Relaxed structures: I-42d CuGaS2(110) on Fm-3m MgO(100)

2 cells of CuGaS2(110) on 9 of MgO(100), with [1-11] along [01-3]; the film is strained by +3.0% and −2.6% in the plane and −0.1% along its normal. The learned potential PET-MAD placed the film on the substrate, for up to three pairs of terminations. DFT then relaxed up to 6 Å on each side of the interface, with the rest of the substrate held and the rest of the film rigid, and the same atoms of each slab alone.

The strained slab of I-42d CuGaS2(110) alone (24 Cu, 24 Ga and 48 S atoms), relaxed in r2SCAN+rVV10:
96
Lattice="2.9591 5.9181 0 -11.8363 2.9591 0 0 0 34.56" pbc="T T F"
S -6.45 1.619 6.658
S 0.948 3.099 6.657
S -2.766 2.352 6.96
S -7.205 6.79 6.96
Ga -8.374 2.139 7.516
Cu -4.894 2.94 7.461
Ga -0.976 3.619 7.516
Cu -9.333 7.379 7.461
Cu 0.943 2.013 8.661
Cu -3.496 6.451 8.662
Ga -2.691 1.053 8.818
Ga -7.129 5.492 8.818
S -0.568 0.215 8.879
S -8.804 3.909 8.855
S -5.007 4.654 8.879
S -1.406 5.389 8.855
S -6.49 1.677 10.707
S -2.803 2.361 10.724
Cu -8.621 2.547 10.699
S 0.908 3.156 10.707
Ga -4.862 3.322 10.741
Cu -1.223 4.026 10.699
S -7.242 6.8 10.724
Ga -9.3 7.761 10.741
S -0.583 0.187 12.6
Cu -2.693 1.073 12.6
S -8.718 3.861 12.592
S -5.022 4.626 12.6
Ga -10.794 4.792 12.584
S -1.321 5.34 12.592
Cu -7.132 5.512 12.6
Ga -3.396 6.272 12.584
S -6.498 1.643 14.472
S -2.802 2.405 14.464
Ga -8.575 2.572 14.482
S 0.899 3.123 14.472
Cu -4.911 3.294 14.46
Ga -1.177 4.051 14.482
S -7.24 6.844 14.464
Cu -9.35 7.733 14.46
S -0.581 0.162 16.34
Ga -2.656 1.093 16.332
S -8.721 3.886 16.348
S -5.02 4.601 16.34
Cu -10.831 4.772 16.348
S -1.323 5.366 16.348
Ga -7.095 5.532 16.332
Cu -3.433 6.251 16.348
S -6.501 1.665 18.212
S -2.8 2.383 18.22
Cu -8.61 2.554 18.208
S 0.897 3.145 18.212
Ga -4.876 3.312 18.23
Cu -1.212 4.034 18.208
S -7.238 6.822 18.22
Ga -9.315 7.75 18.23
S -0.583 0.187 20.097
Cu -2.693 1.073 20.096
S -8.718 3.861 20.089
S -5.022 4.626 20.097
Ga -10.794 4.792 20.08
S -1.321 5.34 20.089
Cu -7.132 5.512 20.096
Ga -3.396 6.272 20.08
S -6.498 1.643 21.968
S -2.802 2.405 21.96
Ga -8.575 2.572 21.979
S 0.899 3.123 21.968
Cu -4.911 3.294 21.956
Ga -1.177 4.051 21.979
S -7.24 6.844 21.96
Cu -9.35 7.733 21.956
Ga -2.641 1.106 23.827
S -8.716 3.9 23.848
S -5.025 4.581 23.831
S -1.318 5.38 23.848
Ga -7.08 5.545 23.827
S 2.373 6.061 23.831
Cu -10.848 4.755 23.859
Cu -3.45 6.235 23.859
S -6.586 1.689 25.703
S -2.782 2.441 25.68
S 0.812 3.169 25.703
Ga -4.908 3.264 25.736
S -7.221 6.88 25.68
Ga -9.347 7.703 25.736
Cu -8.671 2.788 25.882
Cu -1.273 4.267 25.882
Ga -10.6 4.356 27.038
Ga -3.203 5.836 27.038
Cu -2.683 0.714 27.078
Cu -7.122 5.152 27.078
S -4.986 4.567 27.591
S 2.412 6.046 27.591
S -8.684 3.84 27.904
S -1.287 5.32 27.904
